Relaxed structures: Fm-3m KBr(100) on F-43m YNiBi(110)

4 cells of KBr(100) on 3 of YNiBi(110), with [001] along [001]; the film is strained by +4.2% and −1.8% in the plane and +0.1% along its normal. The learned potential PET-MAD placed the film on the substrate, for up to three pairs of terminations. DFT then relaxed up to 6 Å on each side of the interface, with the rest of the substrate held and the rest of the film rigid, and the same atoms of each slab alone.

The interface (30 Bi, 24 Br, 24 K, 30 Ni and 30 Y atoms), relaxed in r2SCAN+rVV10:
138
Lattice="0 6.4275 0 -13.6348 0 0 0 0 53.76" pbc="T T F"
Bi -11.362 0.04 6.759
Bi -6.817 0.04 6.759
Bi -2.272 0.04 6.759
Y -11.365 3.206 6.93
Y -6.82 3.206 6.93
Y -2.275 3.206 6.93
Ni -9.093 1.529 7.084
Ni -4.548 1.529 7.084
Ni -0.004 1.529 7.084
Ni -11.363 4.821 9.136
Ni -6.818 4.821 9.136
Ni -2.273 4.821 9.136
Y -9.091 6.426 9.146
Y -4.546 6.426 9.146
Y -0.001 6.426 9.146
Bi -9.092 3.231 9.167
Bi -4.548 3.231 9.167
Bi -0.003 3.231 9.167
Bi -11.362 0 11.444
Bi -6.817 0 11.444
Bi -2.272 0 11.444
Ni -9.09 1.607 11.444
Ni -4.545 1.607 11.444
Ni 0 1.607 11.444
Y -11.362 3.214 11.444
Y -6.817 3.214 11.444
Y -2.272 3.214 11.444
Y -9.09 0 13.716
Y -4.545 0 13.716
Y 0 0 13.716
Bi -9.09 3.214 13.716
Bi -4.545 3.214 13.716
Bi 0 3.214 13.716
Ni -11.362 4.821 13.716
Ni -6.817 4.821 13.716
Ni -2.272 4.821 13.716
Bi -11.362 0 15.989
Bi -6.817 0 15.989
Bi -2.272 0 15.989
Ni -9.09 1.607 15.989
Ni -4.545 1.607 15.989
Ni 0 1.607 15.989
Y -11.362 3.214 15.989
Y -6.817 3.214 15.989
Y -2.272 3.214 15.989
Y -9.09 0 18.261
Y -4.545 0 18.261
Y 0 0 18.261
Bi -9.09 3.214 18.261
Bi -4.545 3.214 18.261
Bi 0 3.214 18.261
Ni -11.362 4.821 18.261
Ni -6.817 4.821 18.261
Ni -2.272 4.821 18.261
Bi -11.362 0 20.534
Bi -6.817 0 20.534
Bi -2.272 0 20.534
Ni -9.09 1.607 20.534
Ni -4.545 1.607 20.534
Ni 0 1.607 20.534
Y -11.362 3.214 20.534
Y -6.817 3.214 20.534
Y -2.272 3.214 20.534
Bi -9.087 3.212 22.809
Bi -4.542 3.208 22.803
Bi -0.003 3.209 22.807
Ni -11.357 4.834 22.795
Ni -6.821 4.829 22.796
Ni -2.269 4.825 22.789
Y -13.618 6.423 22.799
Y -9.093 6.426 22.811
Y -4.551 6.416 22.804
Bi -2.247 0.008 25.032
Bi -11.351 0.039 25.093
Bi -6.837 0.053 25.094
Ni -13.631 1.569 25.088
Ni -9.084 1.576 25.095
Ni -4.543 1.559 25.08
Y -11.364 3.247 25.074
Y -6.803 3.241 25.084
Y -2.281 3.208 25.091
Ni -2.266 4.751 27.123
Ni -6.81 4.815 27.156
Ni -11.363 4.853 27.188
Y -4.478 6.361 27.243
Y -0.012 6.419 27.349
Y -9.105 0.058 27.424
Bi -13.597 3.203 27.384
Bi -9.103 3.279 27.363
Bi -4.589 3.158 27.453
Br -2.227 0.189 29.385
Br -11.61 5.899 29.514
K -11.315 2.575 30.003
K -2.031 3.505 30.14
K -7.837 4.12 30.47
Br -8.292 0.851 30.551
K -5.132 1.27 30.744
Br -4.863 4.512 31.067
Br -11.763 1.357 33.721
Br -1.425 4.307 33.749
K -8.357 1.117 33.805
K -1.482 1.091 33.842
Br -8.393 4.329 33.833
K -11.729 4.57 33.856
Br -4.859 1.218 33.956
K -4.901 4.425 34.058
K -11.723 1.197 37.135
Br -8.315 1.197 37.135
K -4.906 1.197 37.135
Br -1.497 1.197 37.135
Br -11.723 4.41 37.135
K -8.315 4.41 37.135
Br -4.906 4.41 37.135
K -1.497 4.41 37.135
Br -11.723 1.197 40.409
K -8.315 1.197 40.409
Br -4.906 1.197 40.409
K -1.497 1.197 40.409
K -11.723 4.41 40.409
Br -8.315 4.41 40.409
K -4.906 4.41 40.409
Br -1.497 4.41 40.409
K -11.71 1.204 43.691
Br -8.321 1.196 43.68
K -4.893 1.204 43.691
Br -1.504 1.196 43.68
Br -11.73 4.41 43.68
K -8.302 4.418 43.691
Br -4.913 4.41 43.68
K -1.484 4.418 43.691
K -8.313 1.196 46.941
K -1.495 1.196 46.941
K -11.721 4.41 46.941
K -4.904 4.41 46.941
Br -11.722 1.195 46.96
Br -4.905 1.195 46.96
Br -8.313 4.408 46.96
Br -1.496 4.408 46.96

The strained slab of Fm-3m KBr(100) alone (24 Br and 24 K atoms), relaxed in r2SCAN+rVV10:
48
Lattice="0 6.4275 0 -13.6348 0 0 0 0 30.24" pbc="T T F"
Br -8.314 1.207 6.936
Br -1.501 1.212 6.93
Br -11.724 4.425 6.936
Br -4.906 4.425 6.938
K -11.714 1.218 6.97
K -4.902 1.213 6.964
K -8.317 4.423 6.964
K -1.5 4.428 6.964
Br -11.729 1.218 10.219
K -8.329 1.21 10.204
Br -4.913 1.22 10.217
K -1.507 1.214 10.199
K -11.723 4.434 10.208
Br -8.319 4.427 10.218
K -4.906 4.438 10.205
Br -1.5 4.428 10.216
K -11.719 1.218 13.485
Br -8.31 1.218 13.485
K -4.901 1.218 13.485
Br -1.493 1.218 13.485
Br -11.719 4.432 13.485
K -8.31 4.432 13.485
Br -4.901 4.432 13.485
K -1.493 4.432 13.485
Br -11.719 1.218 16.759
K -8.31 1.218 16.759
Br -4.901 1.218 16.759
K -1.493 1.218 16.759
K -11.719 4.432 16.759
Br -8.31 4.432 16.759
K -4.901 4.432 16.759
Br -1.493 4.432 16.759
K -11.706 1.226 20.04
Br -8.317 1.218 20.03
K -4.888 1.226 20.04
Br -1.499 1.218 20.03
Br -11.725 4.431 20.03
K -8.297 4.439 20.04
Br -4.908 4.431 20.03
K -1.48 4.439 20.04
Br -11.717 1.216 23.31
K -8.308 1.218 23.291
Br -4.9 1.216 23.31
K -1.491 1.218 23.291
K -11.717 4.431 23.291
Br -8.309 4.43 23.31
K -4.899 4.431 23.291
Br -1.492 4.43 23.31
